Relaxed surfaces of Sr3Ni4 (C2/m)

Miller indices refer to the conventional cell with roughly a = 7.2 Å, b = 12.4 Å, c = 9.0 Å, beta = 105.3°. A slab's termination, or an adsorbate's site, needn't be the most stable one. Unless it was free, the lattice is the bulk crystal's, which may come from another functional.

A (001) slab with H added as an adsorbate (1 H, 16 Ni and 12 Sr atoms, net moment 2.9 μB), relaxed in RPBE with the first 14 atoms held:
29
Lattice="7.0706 0 0 -3.5353 6.1538 0 0 0 29.1567" pbc="T T F"
Sr 1.988 0 6.531
Sr 5.541 2.041 6.535
Sr 2.006 4.113 6.535
Ni 3.172 2.05 8.515
Ni -0.363 4.104 8.515
Ni 4.424 0 8.973
Ni 0.779 1.991 8.978
Ni 4.314 4.163 8.978
Ni 2.071 0 9.322
Ni 5.488 2.123 9.327
Ni 1.952 4.031 9.327
Sr 6.701 0 11.146
Sr 3.17 2.042 11.412
Sr -0.365 4.112 11.412
Sr 0.653 2.041 15.229
Sr 4.188 4.112 15.229
Sr 4.194 0 15.486
Ni 1.771 0 17.331
Ni 5.398 2.108 17.325
Ni 1.863 4.046 17.325
Ni 6.496 0 17.636
Ni 3.032 2.012 17.633
Ni -0.503 4.141 17.633
Ni 0.651 2.05 18.138
Ni 4.187 4.104 18.138
Sr 1.937 0 20.115
Sr 5.301 1.95 20.11
Sr 1.766 4.204 20.11
H 4.184 0 21.097

A (001) slab with CO added as an adsorbate (1 C, 16 Ni, 1 O and 12 Sr atoms, net moment 0.6 μB), relaxed in RPBE with the first 14 atoms held:
30
Lattice="7.0706 0 0 -3.5353 6.1538 0 0 0 29.1567" pbc="T T F"
Sr 1.988 0 6.531
Sr 5.541 2.041 6.535
Sr 2.006 4.113 6.535
Ni 3.172 2.05 8.515
Ni -0.363 4.104 8.515
Ni 4.424 0 8.973
Ni 0.779 1.991 8.978
Ni 4.314 4.163 8.978
Ni 2.071 0 9.322
Ni 5.488 2.123 9.327
Ni 1.952 4.031 9.327
Sr 6.701 0 11.146
Sr 3.17 2.042 11.412
Sr -0.365 4.112 11.412
Sr 4.326 4.182 15.21
Sr 0.81 2.137 15.338
Sr 4.357 0.075 15.456
Ni 1.9 0.109 17.292
Ni 5.556 2.162 17.354
Ni 1.995 4.124 17.415
Ni -0.349 4.207 17.485
Ni 6.642 0.073 17.596
Ni 3.202 2.091 17.57
Ni 4.365 4.182 18.078
Ni 0.861 2.132 18.52
Sr -1.071 5.973 19.985
Sr 5.425 2.146 20.185
C 1.049 2.104 20.286
Sr 2.388 4.451 20.253
O 1.948 2.098 21.191

A (001) slab (16 Ni and 12 Sr atoms, net moment 2.9 μB), relaxed in RPBE with the first 14 atoms held:
28
Lattice="7.0706 0 0 -3.5353 6.1538 0 0 0 29.1567" pbc="T T F"
Sr 1.988 0 6.531
Sr 5.541 2.041 6.535
Sr 2.006 4.113 6.535
Ni 3.172 2.05 8.515
Ni -0.363 4.104 8.515
Ni 4.424 0 8.973
Ni 0.779 1.991 8.978
Ni 4.314 4.163 8.978
Ni 2.071 0 9.322
Ni 5.488 2.123 9.327
Ni 1.952 4.031 9.327
Sr 6.701 0 11.146
Sr 3.17 2.042 11.412
Sr -0.365 4.112 11.412
Sr 0.601 2.037 15.243
Sr 4.136 4.108 15.243
Sr 0.605 6.149 15.516
Ni 5.351 2.116 17.336
Ni 1.816 4.028 17.336
Ni -1.834 6.149 17.341
Ni 2.989 1.987 17.682
Ni -0.546 4.157 17.681
Ni 2.882 6.149 17.687
Ni 0.597 2.046 18.138
Ni 4.133 4.099 18.138
Sr 5.298 2.034 20.122
Sr 1.762 4.109 20.122
Sr -1.753 6.148 20.126
